Relaxed point defects in Pr4O3I4 (Pmm2)

Each is one defect in a periodic cell, named by the atoms that it adds and removes. Nearby atoms may have rearranged, and its site needn't be the most stable one. Unless it was free, the lattice is the bulk crystal's, which may come from another functional.

O in place of one Pr atom (I20O16Pr19, charge -5), loosely relaxed in r2SCAN+rVV10:
55
Lattice="8.1551 -8.1809 0 8.1551 0 -9.163 4.0776 8.1809 9.163" pbc="T T T"
Pr 12.263 -4.17 -8.988
I 10.27 -2.047 -7.372
I 14.234 -6.182 -7.24
I 4.152 -0.112 -4.202
I 8.165 -0.091 -4.15
I 12.171 -4.162 -4.065
I 16.306 -4.17 -4.099
I 12.175 -0.105 -4.129
O 8.14 -3.773 -2.26
Pr 14.236 -2.1 -2.335
Pr 6.084 1.916 -2.334
Pr 10.188 1.933 -2.273
Pr 14.279 1.979 -2.276
Pr 10.069 -6.202 -2.239
Pr 6.298 -2.256 -2.179
Pr 9.953 -2.276 -2.198
Pr 18.428 -2.078 -2.245
O 2.248 -0.064 -1.313
O 18.17 -0.046 -1.349
O 16.262 -2.191 -1.159
O 12.248 5.685 -1.243
O 8.162 -6.163 -1.084
O 4.144 -2.216 -1.09
O 12.214 -2.172 -1.117
O 10.159 -0.06 -1.078
O 14.26 -0.082 -1.137
O 6.124 -0.048 -1.089
O 12.223 2.016 -1.079
O 4.099 2.065 -1.124
O 8.124 2.057 -1.132
O 16.307 2.063 -1.143
O 8.151 -1.944 -0.686
Pr 4.037 -0.078 0.008
Pr 12.207 -0.105 0.019
Pr 16.387 -0.053 -0.019
Pr 8.142 -4.212 0.112
Pr 12.216 -4.164 0.126
Pr 8.118 4.046 0.103
Pr 8.112 0.056 0.191
Pr 12.248 4.015 0.273
I 14.343 1.815 1.843
I 10.104 6.105 1.771
I 14.258 -2.12 1.918
I 10.12 1.914 1.901
I 2.094 2.001 1.904
I 6.092 -2.084 2.03
I 10.253 -2.097 2.007
I 6.101 2.022 1.975
I 12.261 3.934 4.045
I 8.097 -0.059 4.939
I 12.253 -0.114 4.981
I 4.084 3.931 5.001
I 8.19 4.028 5.085
Pr 10.335 2.03 6.913
Pr 6.108 6.081 6.945

O in place of one Pr atom (I20O16Pr19, charge -2, atomic moments summing to 0.4 μB), relaxed in r2SCAN+rVV10:
55
Lattice="8.1551 -8.1809 0 8.1551 0 -9.163 4.0776 8.1809 9.163" pbc="T T T"
Pr 16.267 -8.134 -9.12
Pr 12.192 -4.093 -9.021
I 14.191 -6.162 -7.317
I 10.128 -2.1 -7.252
I 8.1 0.049 -4.258
I 8.061 -4.096 -4.19
I 12.269 -4.095 -4.212
I 4.027 -0.011 -4.19
I 12.204 -0.001 -4.183
I 16.296 -4.079 -4.111
Pr 10.121 -2.098 -2.269
Pr 6.105 -1.989 -2.327
Pr 14.224 -2.022 -2.332
Pr 18.304 -2.03 -2.342
Pr 6.063 2.024 -2.332
Pr 10.15 1.997 -2.34
Pr 14.238 2.019 -2.324
Pr 10.123 -6.086 -2.248
O 8.07 -6.311 -1.288
O 10.319 -4.085 -1.263
O 8.077 -1.878 -1.302
O 4.05 -2.122 -1.111
O 16.268 -2.102 -1.131
O 12.255 -2.034 -1.111
O 2.027 -0.027 -1.102
O 6.046 0.02 -1.129
O 10.185 0.018 -1.12
O 14.253 0.017 -1.114
O 18.263 -0.039 -1.137
O 4.086 2.046 -1.102
O 8.119 2.084 -1.141
O 12.201 2.103 -1.132
O 16.275 2.107 -1.116
O 12.187 6.089 -1.137
Pr 8.114 -0.055 0.034
Pr 12.094 -4.089 0.101
Pr 4.046 0.001 0.085
Pr 12.19 -0.002 0.058
Pr 16.277 -0.004 0.061
Pr 8.114 4.075 0.094
Pr 12.167 4.096 0.104
I 6.05 -2.028 1.859
I 10.2 -1.967 1.908
I 14.265 -2.048 1.907
I 2.042 1.973 1.911
I 14.213 2.048 1.909
I 6.113 2.076 1.916
I 10.154 2.074 1.899
I 10.141 6.119 1.898
I 12.2 -0.044 4.93
I 8.121 0.016 4.962
I 8.085 4.09 5.049
I 4.045 4.083 5.06
Pr 10.186 1.992 6.837
Pr 6.082 6.176 6.852

O in place of one I atom (I19O16Pr20, charge +1), relaxed in r2SCAN+rVV10:
55
Lattice="8.1551 -8.1809 0 8.1551 0 -9.163 4.0776 8.1809 9.163" pbc="T T T"
Pr 12.229 -4.124 -9.048
I 14.406 -6.173 -7.219
I 10.195 -1.951 -7.225
I 4.079 -0.014 -4.167
I 8.186 -0.026 -4.184
I 12.211 -0.03 -4.18
I 16.314 -4.15 -4.107
I 8.142 -4.139 -4.131
I 12.261 -4.129 -4.121
Pr 6.129 -2.062 -2.371
Pr 18.331 -2.077 -2.362
Pr 10.197 -6.166 -2.257
Pr 10.203 -2.088 -2.276
Pr 14.275 -2.046 -2.343
Pr 6.118 1.983 -2.325
Pr 10.194 1.978 -2.306
Pr 14.273 1.987 -2.327
O 8.142 -6.156 -1.05
O 10.201 -4.137 -1.066
O 4.091 -2.136 -1.138
O 8.133 -2.09 -1.124
O 12.268 -2.084 -1.114
O 16.311 -2.133 -1.129
O 18.334 -0.057 -1.137
O 6.128 -0.049 -1.132
O 10.197 -0.048 -1.089
O 14.283 -0.027 -1.11
O 8.142 2.055 -1.102
O 12.238 2.057 -1.103
O 16.326 2.061 -1.111
O 12.222 6.039 -1.138
O 2.04 -0.02 -1.049
O 4.092 2.028 -1.042
Pr 4.131 -0.098 0.036
Pr 12.178 8.079 0.032
Pr 8.131 -4.096 0.071
Pr 12.267 -4.09 0.085
Pr 8.154 -0.03 0.072
Pr 12.249 -0.019 0.08
Pr 16.308 -0.044 0.056
Pr 8.157 4.062 0.125
Pr 12.229 4.053 0.136
I 6.12 -2.101 1.939
I 14.28 -2.079 1.932
I 10.172 1.991 1.935
I 14.306 2.042 1.928
I 10.187 6.09 1.93
I 10.203 -2.15 1.965
I 5.99 2.011 1.951
I 8.15 -0.028 4.963
I 12.248 -0.024 4.998
I 4.069 4.036 5.064
I 8.144 4.052 5.066
Pr 10.194 1.977 6.828
Pr 6.112 6.128 6.838

O in place of one I atom (I19O16Pr20, charge -1), loosely relaxed in r2SCAN+rVV10:
55
Lattice="8.1551 -8.1809 0 8.1551 0 -9.163 4.0776 8.1809 9.163" pbc="T T T"
I 10.218 -2.03 -7.356
I 14.303 -6.099 -7.309
I 4.117 0.025 -4.263
I 8.187 0.092 -4.276
I 8.161 -4.067 -4.187
I 12.252 -4.081 -4.229
I 12.264 -0.016 -4.24
O 15.787 -4.081 -2.681
Pr 10.222 -6.148 -2.429
Pr 14.386 -2.223 -2.363
Pr 18.282 -2.064 -2.356
Pr 6.132 -1.971 -2.427
Pr 10.23 -2.015 -2.411
Pr 14.263 1.966 -2.406
Pr 6.242 2.231 -2.382
Pr 10.149 2.031 -2.345
O 8.166 -6.092 -1.224
O 12.233 -6.058 -1.218
O 4.088 -2.074 -1.234
O 8.173 -2.093 -1.221
O 12.239 -2.129 -1.195
O 2.049 0.005 -1.214
O 6.149 0.014 -1.201
O 10.22 -0.02 -1.172
O 14.301 -0.014 -1.177
O 18.362 0.008 -1.193
O 12.233 2.073 -1.195
O 16.32 2.095 -1.217
O 12.225 6.095 -1.22
O 8.212 1.978 -1.06
O 16.366 -1.98 -1.046
Pr 4.117 0.038 -0.075
Pr 4.092 -4.076 -0.003
Pr 8.154 -4.093 0
Pr 8.162 -0.044 0.021
Pr 12.269 -0.04 -0.038
Pr 16.317 0.042 0.03
Pr 8.116 4.084 -0.043
Pr 12.222 4.087 0.025
Pr 12.244 -4.098 0.084
I 6.113 -2.071 1.842
I 2.022 2.032 1.842
I 14.28 2.073 1.847
I 10.226 6.14 1.85
I 10.176 -2.073 1.878
I 14.274 -2.046 1.884
I 6.112 2.025 1.874
I 10.211 2.048 1.853
I 8.171 -0.1 4.891
I 12.229 -0.01 4.898
I 3.929 4.074 4.987
I 8.124 4.072 4.986
Pr 10.201 2.005 6.737
Pr 6.107 6.17 6.736
Pr 12.24 -0.001 9.118

I in place of one Pr atom (I21O15Pr19, charge -2), loosely relaxed in r2SCAN+rVV10:
55
Lattice="8.1551 -8.1809 0 8.1551 0 -9.163 4.0776 8.1809 9.163" pbc="T T T"
Pr 12.243 -4.122 -9.121
I 14.274 -6.21 -7.337
I 10.203 -2.037 -7.275
I 15.988 -3.971 -4.431
I 4.032 -0.05 -4.262
I 8.151 -4.113 -4.158
I 8.102 -0.028 -4.191
I 12.24 -0.011 -4.169
I 12.119 -4.113 -4.145
Pr 18.352 -2.025 -2.522
Pr 10.171 -6.171 -2.381
Pr 14.247 -2.068 -2.434
Pr 6.107 -2.041 -2.408
Pr 10.165 -1.939 -2.36
Pr 6.073 2.006 -2.432
Pr 14.29 2.002 -2.439
I 10.198 3.16 -1.857
O 8.138 -6.118 -1.181
O 12.196 -6.107 -1.182
O 16.36 -2.167 -1.234
O 4.061 -2.133 -1.191
O 8.105 -2.138 -1.182
O 12.235 -2.131 -1.196
O 6.032 -0.069 -1.215
O 14.345 -0.086 -1.241
O 18.358 -0.051 -1.247
O 2.013 -0.034 -1.183
O 16.329 2.064 -1.205
O 12.208 6.035 -1.2
O 10.17 -0.14 -1.003
O 7.641 2.075 -0.877
O 12.755 2.077 -0.859
Pr 16.311 -0.054 -0.071
Pr 12.222 0.012 -0.056
Pr 12.185 -4.095 0.048
Pr 4.072 -0.023 -0.023
Pr 8.13 0.019 -0.027
Pr 12.215 8.138 -0.032
Pr 8.138 -4.103 0.069
Pr 7.969 4.049 0.111
Pr 12.411 4.044 0.141
I 6.067 -2.049 1.826
I 14.267 -2.007 1.837
I 10.198 6.064 1.814
I 10.178 -2.106 1.9
I 1.995 2 1.855
I 10.199 2.005 1.926
I 5.986 2.022 1.996
I 14.414 2.025 2.001
I 4.367 4.272 4.749
I 8.203 -0.002 4.875
I 12.232 0.026 4.902
I 8.229 4.072 4.982
Pr 10.202 2.015 6.753
Pr 6.113 6.119 6.762

I in place of one Pr atom (I21O15Pr19, charge -4), relaxed in r2SCAN+rVV10:
55
Lattice="8.1551 -8.1809 0 8.1551 0 -9.163 4.0776 8.1809 9.163" pbc="T T T"
I 14.247 -6.176 -7.369
I 10.154 -2.065 -7.289
I 15.898 -3.949 -4.526
I 12.231 -0.079 -4.193
I 4.058 -0.027 -4.228
I 8.145 -4.104 -4.125
I 12.082 -4.131 -4.126
I 8.118 -0.038 -4.149
Pr 18.365 -2.126 -2.45
Pr 14.249 -2.078 -2.439
Pr 6.101 -2.047 -2.375
Pr 6.125 2.028 -2.387
Pr 14.216 2.014 -2.423
Pr 10.177 -6.162 -2.35
Pr 10.177 -1.959 -2.308
I 10.237 2.944 -2.255
O 16.318 -2.123 -1.282
O 8.134 -6.105 -1.161
O 12.22 -6.105 -1.16
O 4.044 -2.112 -1.182
O 8.104 -2.145 -1.152
O 12.251 -2.144 -1.169
O 6.037 -0.074 -1.189
O 14.32 -0.09 -1.235
O 2.02 -0.008 -1.161
O 18.353 -0.043 -1.219
O 16.284 2.06 -1.202
O 12.264 6.1 -1.234
O 10.188 -0.175 -0.95
O 7.69 2.04 -0.84
O 12.733 2.037 -0.799
Pr 16.294 -0.055 -0.082
Pr 4.068 -0.022 -0.012
Pr 8.133 0.019 0.008
Pr 12.249 0.002 -0.005
Pr 8.243 4.092 0.011
Pr 12.182 4.107 0.042
Pr 16.201 4.057 0.024
Pr 12.207 8.136 -0.029
Pr 8.131 -4.103 0.09
Pr 12.261 -4.103 0.069
I 6.018 -2.054 1.8
I 14.359 -2.047 1.779
I 10.188 -2.105 1.929
I 1.993 2.005 1.873
I 10.198 2.053 1.904
I 10.188 6.191 1.934
I 6.024 1.972 1.986
I 14.389 1.995 2.012
I 4.447 4.345 4.635
I 8.197 0.04 4.897
I 12.231 0.078 4.921
I 8.255 4.078 5.003
Pr 6.117 6.124 6.731
Pr 10.177 2.004 6.784

I in place of one Pr atom (I21O15Pr19, charge -3, atomic moments summing to 0.5 μB), relaxed in r2SCAN+rVV10:
55
Lattice="8.1551 -8.1809 0 8.1551 0 -9.163 4.0776 8.1809 9.163" pbc="T T T"
I 14.26 -6.186 -7.359
I 10.162 -2.061 -7.295
I 15.939 -3.951 -4.494
I 12.24 -0.054 -4.185
I 4.039 -0.037 -4.237
I 8.118 -0.022 -4.162
I 8.151 -4.106 -4.136
I 12.1 -4.122 -4.133
Pr 18.357 -2.071 -2.49
Pr 10.176 -6.165 -2.362
Pr 14.253 -2.078 -2.432
Pr 6.104 -2.042 -2.388
Pr 6.105 2.016 -2.402
Pr 14.242 2.008 -2.423
Pr 10.174 -1.952 -2.325
I 10.223 3.015 -2.136
O 16.353 -2.146 -1.262
O 8.135 -6.11 -1.168
O 12.209 -6.107 -1.167
O 4.048 -2.123 -1.185
O 8.104 -2.144 -1.162
O 12.249 -2.145 -1.177
O 6.032 -0.075 -1.195
O 14.335 -0.093 -1.236
O 2.013 -0.02 -1.17
O 18.353 -0.044 -1.229
O 16.301 2.064 -1.201
O 12.22 6.073 -1.226
O 10.185 -0.166 -0.965
O 7.676 2.046 -0.856
O 12.739 2.043 -0.816
Pr 16.302 -0.053 -0.074
Pr 4.066 -0.023 -0.014
Pr 8.134 0.012 -0.004
Pr 12.241 -0.004 -0.018
Pr 16.258 4.059 0.035
Pr 12.209 8.138 -0.031
Pr 8.132 -4.103 0.083
Pr 12.231 -4.104 0.066
Pr 8.146 4.062 0.052
Pr 12.25 4.07 0.082
I 6.031 -2.046 1.808
I 14.334 -2.036 1.788
I 10.184 -2.101 1.914
I 1.993 2 1.859
I 10.193 2.045 1.91
I 10.191 6.172 1.908
I 6.019 1.999 1.981
I 14.39 2.013 2.004
I 4.419 4.333 4.678
I 8.201 0.024 4.889
I 12.232 0.06 4.915
I 8.239 4.076 5.002
Pr 10.186 2.011 6.773
Pr 6.108 6.122 6.752

I in place of one O atom (I21O14Pr20, charge +1), relaxed in r2SCAN+rVV10:
55
Lattice="8.1551 -8.1809 0 8.1551 0 -9.163 4.0776 8.1809 9.163" pbc="T T T"
Pr 12.21 -4.077 -9.076
Pr 8.158 -0.006 -9.127
I 10.216 -2.053 -7.302
I 14.253 -6.083 -7.234
I 16.284 -3.99 -4.293
I 12.384 -0.149 -4.294
I 12.128 -4.061 -4.208
I 8.176 0.015 -4.237
I 8.116 -4.113 -4.142
Pr 5.761 1.912 -2.73
Pr 10.527 1.897 -2.726
Pr 10.104 -6.186 -2.405
Pr 6.087 -2.049 -2.413
Pr 10.189 -2.049 -2.39
Pr 14.318 1.99 -2.376
Pr 14.314 -2.083 -2.231
Pr 18.278 -2.069 -2.228
O 12.16 -6.115 -1.233
O 4.065 -2.102 -1.198
O 8.136 -2.15 -1.186
O 2.017 -0.016 -1.165
O 6.1 -0.012 -1.229
O 10.176 -0.015 -1.212
O 12.266 2.069 -1.211
O 8.122 -6.111 -1.147
O 12.221 -2.114 -1.147
O 14.274 -0.012 -1.103
O 18.318 -0.01 -1.074
O 16.308 2.102 -1.142
I 8.148 2.539 -1.145
O 12.203 6.064 -1.111
O 16.298 -2.092 -0.884
Pr 4.075 -0.01 -0.023
Pr 12.186 0.005 0
Pr 8.129 -4.134 0.09
Pr 12.186 -4.129 0.074
Pr 8.13 -0.222 0.063
Pr 16.292 0.081 0.11
Pr 12.238 4.057 0.106
Pr 8.141 4.552 0.91
I 10.158 -2.093 1.861
I 6.09 -2.048 1.858
I 2.032 2.007 1.894
I 6.065 2.042 1.933
I 14.242 2.079 1.897
I 10.208 2.022 1.951
I 14.004 -1.868 2.053
I 10.399 6.325 2.097
I 7.995 8.066 4.821
I 12.135 -0.052 4.996
I 8.159 -0.046 4.999
I 4.122 4.141 4.978
I 8.142 4.07 4.958
Pr 10.174 1.984 6.798
Pr 6.071 6.133 6.818

I in place of one O atom (I21O14Pr20, charge +3), loosely relaxed in r2SCAN+rVV10:
55
Lattice="8.1551 -8.1809 0 8.1551 0 -9.163 4.0776 8.1809 9.163" pbc="T T T"
Pr 8.184 0.015 -9.119
Pr 12.223 -4.071 -9.042
I 10.274 -2.025 -7.286
I 14.267 -6.079 -7.179
I 16.416 -3.92 -4.363
I 8.289 0.019 -4.251
I 8.177 -4.119 -4.17
I 12.242 -4.051 -4.167
I 12.301 -0.065 -4.181
Pr 5.726 1.587 -3.039
Pr 10.368 2.021 -2.531
Pr 10.092 -6.21 -2.438
Pr 6.095 -2.152 -2.447
Pr 10.208 -2.046 -2.372
Pr 14.29 2.038 -2.36
Pr 14.404 -1.971 -2.265
Pr 18.278 -2.069 -2.154
O 12.246 -6.124 -1.365
O 6.103 -0.038 -1.375
O 8.131 -6.099 -1.154
O 12.326 -2.204 -1.159
O 4.077 -2.129 -1.222
O 8.147 -2.144 -1.204
O 2.034 -0.013 -1.19
O 10.127 0.048 -1.2
O 12.24 2.097 -1.156
I 7.645 2.864 -1.16
O 14.283 0.008 -1.119
O 16.304 2.119 -1.127
O 12.201 6.06 -1.055
O 18.314 -0.002 -1.032
O 16.271 -2.112 -0.78
Pr 4.096 -0.024 -0.075
Pr 12.151 -4.216 0.036
Pr 8.08 -0.159 -0.017
Pr 12.2 0.011 -0.006
Pr 8.129 -4.125 0.103
Pr 16.294 0.116 0.143
Pr 12.268 4.069 0.188
Pr 8.368 4.524 1.142
I 10.177 -2.075 1.772
I 6.122 -2.007 1.838
I 2.064 2.03 1.854
I 10.169 1.957 1.921
I 14.229 2.044 1.932
I 14.022 -1.982 1.982
I 6.029 2.009 1.988
I 10.508 6.406 2.2
I 7.81 7.926 4.693
I 8.149 4.037 4.9
I 12.091 -0.081 5
I 8.135 -0.042 5.025
I 4.094 4.107 5.035
Pr 10.171 1.972 6.81
Pr 6.049 6.1 6.84

I in place of one O atom (I21O14Pr20, charge -1), loosely relaxed in r2SCAN+rVV10:
55
Lattice="8.1551 -8.1809 0 8.1551 0 -9.163 4.0776 8.1809 9.163" pbc="T T T"
Pr 12.236 -4.077 -9.138
I 14.276 -6.063 -7.277
I 10.263 -2.056 -7.336
I 16.298 -3.993 -4.433
I 12.457 -0.149 -4.304
I 8.134 -4.131 -4.165
I 12.132 -4.074 -4.249
I 8.2 0.011 -4.241
Pr 5.809 1.909 -2.786
Pr 10.514 1.856 -2.737
Pr 6.115 -2.029 -2.46
Pr 10.154 -6.171 -2.431
Pr 10.232 -2.022 -2.435
Pr 14.312 1.955 -2.376
Pr 14.353 -2.181 -2.186
Pr 18.281 -2.17 -2.175
O 4.088 -2.098 -1.25
O 6.126 0.009 -1.262
O 8.15 -6.111 -1.176
O 12.181 -6.145 -1.248
O 8.158 -2.112 -1.233
O 12.237 -2.093 -1.162
O 2.039 -0.024 -1.198
O 10.191 -0.002 -1.193
O 12.292 2.037 -1.198
O 16.326 2.088 -1.16
I 8.146 2.73 -1.154
O 14.303 -0.043 -1.099
O 18.344 -0.033 -1.087
O 12.241 6.059 -1.118
O 16.32 -2.109 -0.83
Pr 4.101 -0.006 -0.067
Pr 8.177 -4.101 0.022
Pr 12.243 -4.132 0.038
Pr 8.147 -0.123 -0.02
Pr 0.03 -0.005 -0.002
Pr 12.213 -0.009 -0.007
Pr 16.317 0.042 0.099
Pr 12.2 4.043 0.092
Pr 8.171 4.555 1.081
I 10.139 -2.068 1.807
I 6.122 -2.025 1.788
I 2.064 1.998 1.882
I 6.087 2.025 1.916
I 14.269 2.074 1.874
I 10.221 2.002 1.954
I 13.961 -1.869 2.077
I 10.486 6.359 2.127
I 7.999 8.047 4.786
I 8.154 4.063 4.93
I 8.191 -0.06 5.017
I 12.149 -0.067 5.011
I 4.136 4.123 4.966
Pr 10.193 1.965 6.792
Pr 6.077 6.119 6.788

I in place of one O atom (I21O14Pr20, charge -3, atomic moments summing to 1 μB), loosely relaxed in r2SCAN+rVV10:
55
Lattice="8.1551 -8.1809 0 8.1551 0 -9.163 4.0776 8.1809 9.163" pbc="T T T"
Pr 12.217 -4.096 -9.116
Pr 8.159 0.015 -9.013
I 14.229 -6.097 -7.296
I 10.275 -2.056 -7.194
I 12.611 -0.187 -4.491
I 7.806 -0.091 -4.491
I 16.138 -3.994 -4.401
I 8.069 -4.243 -4.274
I 12.242 -4.263 -4.249
I 3.976 -0.089 -4.194
Pr 10.185 -6.27 -2.363
Pr 10.198 -2.602 -2.429
Pr 6.13 -2.058 -2.392
Pr 14.29 -2.044 -2.359
Pr 6.166 2.027 -2.399
Pr 14.201 2.038 -2.384
Pr 10.203 3.141 -2.366
Pr 18.339 -2.172 -2.09
I 10.24 0.282 -2.008
O 8.177 -2.151 -1.202
O 12.238 -2.154 -1.18
O 4.09 -2.088 -1.154
O 6.113 -0.036 -1.17
O 4.109 2.047 -1.157
O 16.274 2.09 -1.161
O 8.167 -6.154 -1.116
O 14.254 0.013 -1.136
O 8.019 2.117 -1.054
O 16.209 -1.978 -1.016
O 2.057 -0.014 -1.014
O 18.353 0.012 -1.028
O 12.37 2.156 -0.996
O 12.307 6.204 -0.97
Pr 4.092 -0.011 0.043
Pr 8.029 0.02 0.05
Pr 8.199 -4.134 0.088
Pr 12.267 -4.125 0.099
Pr 12.38 0.034 0.104
Pr 16.298 0.035 0.059
Pr 8.11 4.116 0.126
Pr 12.261 4.129 0.198
I 6.166 -2.101 1.781
I 10.201 -1.972 1.811
I 14.242 -2.015 1.921
I 6.141 2 1.904
I 10.177 1.974 1.871
I 10.108 6.11 1.911
I 14.309 2.019 1.97
I 2.073 2.053 1.964
I 4.292 4.147 4.787
I 8.273 0.024 5.001
I 12.212 -0.047 4.995
I 8.19 4.073 5.069
Pr 10.2 1.956 6.847
Pr 6.067 6.149 6.87

I in place of one O atom (I21O14Pr20, charge +2, atomic moments summing to 0.4 μB), loosely relaxed in r2SCAN+rVV10:
55
Lattice="8.1551 -8.1809 0 8.1551 0 -9.163 4.0776 8.1809 9.163" pbc="T T T"
Pr 12.221 -4.075 -9.066
Pr 8.17 0.001 -9.128
I 10.244 -2.039 -7.305
I 14.256 -6.084 -7.215
I 16.287 -3.978 -4.305
I 12.358 -0.124 -4.267
I 8.133 -4.122 -4.156
I 12.145 -4.056 -4.208
I 8.206 0.022 -4.25
Pr 5.754 1.812 -2.849
Pr 10.487 1.929 -2.667
Pr 10.095 -6.197 -2.425
Pr 6.088 -2.089 -2.43
Pr 10.188 -2.039 -2.397
Pr 14.308 2.008 -2.373
Pr 18.271 -2.08 -2.184
Pr 14.331 -2.04 -2.236
O 12.206 -6.104 -1.297
O 6.102 -0.017 -1.298
O 8.124 -6.108 -1.154
O 8.142 -2.152 -1.198
O 4.07 -2.11 -1.21
O 12.238 -2.128 -1.153
O 2.028 -0.01 -1.18
O 10.161 0.01 -1.211
O 12.261 2.079 -1.19
O 14.273 -0.007 -1.109
O 18.309 -0.017 -1.055
O 16.303 2.105 -1.137
I 8.029 2.617 -1.124
O 12.203 6.061 -1.091
O 16.269 -2.126 -0.818
Pr 4.089 -0.013 -0.052
Pr 12.164 -4.145 0.039
Pr 8.117 -0.211 0.037
Pr 12.187 0.015 0.006
Pr 8.122 -4.134 0.095
Pr 16.286 0.096 0.124
Pr 12.248 4.062 0.145
Pr 8.242 4.551 1.028
I 10.164 -2.086 1.837
I 6.099 -2.028 1.85
I 2.052 2.019 1.868
I 6.054 2.058 1.938
I 14.24 2.068 1.914
I 14.016 -1.896 2.04
I 10.2 2.005 1.955
I 10.457 6.353 2.152
I 7.945 8.019 4.776
I 8.14 4.057 4.93
I 8.15 -0.062 5.022
I 12.117 -0.069 5.004
I 4.106 4.137 4.993
Pr 10.168 1.976 6.803
Pr 6.064 6.121 6.822

I in place of one O atom (I21O14Pr20, charge -2, atomic moments summing to 0.6 μB), loosely relaxed in r2SCAN+rVV10:
55
Lattice="8.1551 -8.1809 0 8.1551 0 -9.163 4.0776 8.1809 9.163" pbc="T T T"
Pr 12.217 -4.099 -9.136
Pr 8.167 0.012 -9.1
I 14.277 -6.13 -7.292
I 10.21 -2.065 -7.242
I 16.189 -3.986 -4.369
I 12.301 -4.254 -4.266
I 8.018 -0.09 -4.326
I 12.377 -0.13 -4.34
I 4.057 -0.056 -4.218
Pr 10.177 -2.562 -2.587
Pr 10.199 -6.22 -2.406
Pr 6.13 -2.041 -2.372
Pr 14.271 -2.037 -2.368
Pr 6.144 2.001 -2.367
Pr 14.237 2.012 -2.384
Pr 10.184 2.84 -2.423
Pr 18.356 -2.025 -2.308
I 10.211 0.12 -1.482
O 8.165 -6.121 -1.175
O 12.234 -6.132 -1.161
O 8.119 -2.173 -1.186
O 12.293 -2.156 -1.167
O 16.306 2.075 -1.17
O 4.077 -2.081 -1.149
O 16.297 -2.003 -1.136
O 2.041 -0.008 -1.091
O 6.068 -0.032 -1.094
O 14.311 0 -1.1
O 18.375 0.018 -1.105
O 12.382 2.136 -1.059
O 12.272 6.168 -1.128
O 8.003 2.097 -1.045
Pr 16.364 0.012 0.038
Pr 8.204 -4.108 0.065
Pr 12.201 -4.101 0.053
Pr 4.029 -0.004 0.055
Pr 8.181 4.113 0.071
Pr 12.213 4.121 0.1
Pr 7.87 0.019 0.255
Pr 12.534 0.021 0.265
I 6.066 -2.121 1.902
I 14.335 -2.068 1.942
I 10.198 -1.997 1.879
I 2.033 2.04 1.944
I 10.183 2.015 1.926
I 10.191 6.148 1.912
I 6.046 2.072 1.962
I 14.363 2.074 1.981
I 12.134 3.951 4.844
I 4.215 4.187 4.822
I 8.189 0.041 4.937
I 12.243 -0.01 4.921
I 8.164 4.087 5.045
Pr 10.201 2.003 6.791
Pr 6.108 6.163 6.81

I in place of one O atom (I21O14Pr20, charge -4, atomic moments summing to 0.6 μB), loosely relaxed in r2SCAN+rVV10:
55
Lattice="8.1551 -8.1809 0 8.1551 0 -9.163 4.0776 8.1809 9.163" pbc="T T T"
Pr 12.225 -4.094 -9.122
Pr 8.158 -0.007 -8.979
I 14.131 -6.104 -7.305
I 10.289 -2.054 -7.154
I 7.531 -0.04 -4.656
I 12.883 -0.04 -4.653
I 12.278 -4.2 -4.267
I 16.175 -3.993 -4.333
I 8.069 -4.193 -4.241
I 3.883 -0.04 -4.151
I 10.21 0.087 -2.546
Pr 6.187 -2.039 -2.359
Pr 14.205 -2.012 -2.377
Pr 6.152 2.008 -2.384
Pr 14.204 2.029 -2.403
Pr 10.197 2.988 -2.273
Pr 10.21 -6.166 -2.216
Pr 10.21 -2.837 -2.146
Pr 18.341 -2.166 -2.095
O 4.115 -2.084 -1.153
O 6.159 -0.023 -1.202
O 14.221 0.039 -1.213
O 16.266 2.092 -1.181
O 8.14 -2.168 -1.083
O 12.265 -2.137 -1.07
O 16.169 -2.007 -1.088
O 4.166 2 -1.089
O 8.116 2.176 -1.126
O 12.279 2.206 -1.094
O 8.132 -6.202 -1.032
O 2.072 -0.013 -0.956
O 18.333 -0.016 -1.007
O 12.313 6.183 -0.986
Pr 8.236 0.009 -0.043
Pr 12.169 0.025 -0.023
Pr 16.222 0.024 0.009
Pr 4.166 -0.023 0.058
Pr 8.053 4.138 0.116
Pr 8.164 -4.166 0.191
Pr 12.282 -4.156 0.173
Pr 12.293 4.134 0.198
I 6.175 -2.097 1.778
I 10.201 2.011 1.849
I 10.204 -1.995 1.886
I 14.219 -1.951 1.918
I 6.241 2.01 1.852
I 14.267 2.014 1.91
I 10.068 6.077 1.865
I 2.078 2.02 2.037
I 4.231 4.214 4.856
I 8.392 0.014 5.021
I 12.257 0.001 5.044
I 8.175 4.096 5.075
Pr 10.225 1.959 6.884
Pr 6.098 6.206 6.892
